Relaxed structures: Fm-3m CaS(100) on I4/mmm Sr2ZnN2(001)

5 cells of CaS(100) on 5 of Sr2ZnN2(001), with [03-1] along [2-10]; the film is strained by −4.4% and −4.4% in the plane and +1.5% along its normal. The learned potential PET-MAD placed the film on the substrate, for up to three pairs of terminations. DFT then relaxed up to 6 Å on each side of the interface, with the rest of the substrate held and the rest of the film rigid, and the same atoms of each slab alone.

The interface (35 Ca, 40 N, 35 S, 40 Sr and 20 Zn atoms), relaxed in r2SCAN+rVV10:
170
Lattice="3.8412 7.6824 0 -7.6824 3.8412 0 0 0 57.6" pbc="T T F"
Sr -7.677 3.843 6.851
Sr -3.836 3.843 6.851
Sr 0.005 3.843 6.851
Sr -3.836 7.684 6.851
Sr 0.005 7.684 6.851
N -1.917 1.92 7.141
N -5.758 5.762 7.141
N -1.917 5.762 7.141
N 1.924 5.762 7.141
N -1.917 9.603 7.141
Zn -1.919 1.922 8.961
Zn -5.76 5.763 8.961
Zn -1.919 5.763 8.961
Zn 1.922 5.763 8.961
Zn -1.919 9.604 8.961
N -1.922 1.92 10.785
N -5.763 5.762 10.785
N -1.922 5.762 10.785
N 1.92 5.762 10.785
N -1.922 9.603 10.785
Sr -3.845 3.841 10.967
Sr -0.004 3.841 10.967
Sr -3.845 7.682 10.967
Sr -0.004 7.682 10.967
Sr 3.837 7.682 10.967
Sr -1.921 1.921 13.311
Sr -5.762 5.762 13.311
Sr -1.921 5.762 13.311
Sr 1.921 5.762 13.311
Sr -1.921 9.603 13.311
N 0 0 13.508
N -3.841 3.841 13.508
N 0 3.841 13.508
N -3.841 7.682 13.508
N 0 7.682 13.508
Zn 0 0 15.334
Zn -3.841 3.841 15.334
Zn 0 3.841 15.334
Zn -3.841 7.682 15.334
Zn 0 7.682 15.334
N 0 0 17.16
N -3.841 3.841 17.16
N 0 3.841 17.16
N -3.841 7.682 17.16
N 0 7.682 17.16
Sr -1.921 1.921 17.356
Sr -5.762 5.762 17.356
Sr -1.921 5.762 17.356
Sr 1.921 5.762 17.356
Sr -1.921 9.603 17.356
Sr 0 0 19.703
Sr -3.841 3.841 19.703
Sr 0 3.841 19.703
Sr -3.841 7.682 19.703
Sr 0 7.682 19.703
N -1.921 1.921 19.899
N -5.762 5.762 19.899
N -1.921 5.762 19.899
N 1.921 5.762 19.899
N -1.921 9.603 19.899
Zn -1.921 1.921 21.726
Zn -5.762 5.762 21.726
Zn -1.921 5.762 21.726
Zn 1.921 5.762 21.726
Zn -1.921 9.603 21.726
N -1.921 1.921 23.552
N -5.762 5.762 23.552
N -1.921 5.762 23.552
N 1.921 5.762 23.552
N -1.921 9.603 23.552
Sr 0 0 23.748
Sr -3.841 3.841 23.748
Sr 0 3.841 23.748
Sr -3.841 7.682 23.748
Sr 0 7.682 23.748
Sr -1.925 1.925 26.101
Sr -5.752 5.766 26.101
Sr -1.918 5.759 26.074
Sr 1.916 5.752 26.1
Sr -1.911 9.594 26.1
N -3.842 3.838 26.237
N 0.003 3.836 26.237
N -3.841 7.683 26.236
N 0.004 7.682 26.237
N -3.838 11.521 26.535
Zn -3.815 3.848 28.057
Zn -0.007 3.851 28.058
Zn -3.816 7.655 28.057
Zn -0.01 7.658 28.057
Zn -3.83 11.513 28.355
N -3.817 3.815 29.865
N 0.026 3.83 29.865
N -3.831 7.658 29.865
N 0.011 7.672 29.865
Sr -1.985 1.875 30.167
Sr -1.905 5.745 30.2
Sr 1.965 5.667 30.166
Sr -5.776 5.827 30.168
Sr -1.825 9.616 30.167
N -3.824 11.506 30.24
Ca -3.821 11.502 32.619
S 0.42 2.644 33.312
S -4.995 3.419 33.312
S 1.195 8.059 33.312
S -4.219 8.834 33.312
S -1.9 5.739 33.376
Ca -2.299 3.059 33.569
Ca 0.78 5.339 33.568
Ca -4.579 6.138 33.569
Ca -1.5 8.419 33.568
Ca 0.398 2.62 36.273
S -2.3 3.057 36.316
Ca -5.018 3.442 36.273
S 0.782 5.337 36.316
Ca -1.899 5.739 36.346
S -4.581 6.14 36.316
Ca 1.219 8.035 36.273
S -1.498 8.42 36.316
Ca -4.196 8.857 36.273
S -3.82 11.5 36.364
S 0.406 2.665 39.187
Ca -2.283 3.05 39.187
S -4.972 3.434 39.187
Ca 0.79 5.354 39.187
S -1.899 5.738 39.187
Ca -4.588 6.123 39.187
S 1.174 8.043 39.187
Ca -1.515 8.427 39.187
S -4.204 8.811 39.187
Ca -3.82 11.5 39.187
Ca 0.406 2.665 42.071
S -2.283 3.05 42.071
Ca -4.972 3.434 42.071
S 0.79 5.354 42.071
Ca -1.899 5.738 42.071
S -4.588 6.123 42.071
Ca 1.174 8.043 42.071
S -1.515 8.427 42.071
Ca -4.204 8.811 42.071
S -3.82 11.5 42.071
S 0.406 2.665 44.955
Ca -2.283 3.05 44.955
S -4.972 3.434 44.955
Ca 0.79 5.354 44.955
S -1.899 5.738 44.955
Ca -4.588 6.123 44.955
S 1.174 8.043 44.955
Ca -1.515 8.427 44.955
S -4.204 8.811 44.955
Ca -3.82 11.5 44.955
Ca 0.41 2.666 47.848
S -2.279 3.05 47.815
Ca -4.967 3.434 47.848
S 0.794 5.355 47.815
Ca -1.894 5.739 47.848
S -4.584 6.123 47.815
Ca 1.179 8.043 47.848
S -1.511 8.428 47.815
Ca -4.199 8.812 47.848
S -3.816 11.501 47.815
S 0.411 2.665 50.745
Ca -2.278 3.048 50.654
S -4.966 3.433 50.745
Ca 0.795 5.353 50.654
S -1.893 5.738 50.745
Ca -4.583 6.121 50.654
S 1.18 8.043 50.745
Ca -1.51 8.426 50.654
S -4.198 8.811 50.745
Ca -3.814 11.499 50.654

The strained slab of Fm-3m CaS(100) alone (35 Ca and 35 S atoms), relaxed in r2SCAN+rVV10:
70
Lattice="3.8412 7.6824 0 -7.6824 3.8412 0 0 0 30.72" pbc="T T F"
S 0.409 2.663 6.682
S -4.969 3.431 6.682
S -1.896 5.736 6.682
S 1.177 8.041 6.682
S -4.2 8.809 6.682
Ca -2.28 3.047 6.781
Ca 0.793 5.352 6.781
Ca -4.585 6.12 6.781
Ca -1.512 8.425 6.781
Ca -3.817 11.498 6.781
Ca 0.407 2.664 9.582
S -2.281 3.048 9.604
Ca -4.97 3.432 9.582
S 0.791 5.353 9.604
Ca -1.897 5.737 9.582
S -4.586 6.121 9.604
Ca 1.176 8.041 9.582
S -1.513 8.425 9.604
Ca -4.202 8.809 9.582
S -3.818 11.498 9.604
S 0.406 2.665 12.473
Ca -2.283 3.049 12.473
S -4.972 3.433 12.473
Ca 0.79 5.354 12.473
S -1.899 5.738 12.473
Ca -4.588 6.122 12.473
S 1.174 8.042 12.473
Ca -1.515 8.427 12.473
S -4.204 8.811 12.473
Ca -3.82 11.499 12.473
Ca 0.406 2.665 15.357
S -2.283 3.049 15.357
Ca -4.972 3.433 15.357
S 0.79 5.354 15.357
Ca -1.899 5.738 15.357
S -4.588 6.122 15.357
Ca 1.174 8.042 15.357
S -1.515 8.427 15.357
Ca -4.204 8.811 15.357
S -3.82 11.499 15.357
S 0.406 2.665 18.241
Ca -2.283 3.049 18.241
S -4.972 3.433 18.241
Ca 0.79 5.354 18.241
S -1.899 5.738 18.241
Ca -4.588 6.122 18.241
S 1.174 8.042 18.241
Ca -1.515 8.427 18.241
S -4.204 8.811 18.241
Ca -3.82 11.499 18.241
Ca 0.411 2.665 21.134
S -2.279 3.05 21.101
Ca -4.967 3.433 21.134
S 0.794 5.354 21.101
Ca -1.894 5.738 21.134
S -4.583 6.123 21.101
Ca 1.179 8.043 21.134
S -1.511 8.427 21.101
Ca -4.199 8.811 21.134
S -3.815 11.5 21.101
Ca -2.277 3.048 23.94
Ca 0.796 5.352 23.94
Ca -4.582 6.121 23.94
Ca -1.509 8.425 23.94
Ca -3.814 11.498 23.94
S 0.412 2.664 24.031
S -4.966 3.433 24.031
S -1.893 5.737 24.031
S 1.18 8.042 24.031
S -4.198 8.81 24.031
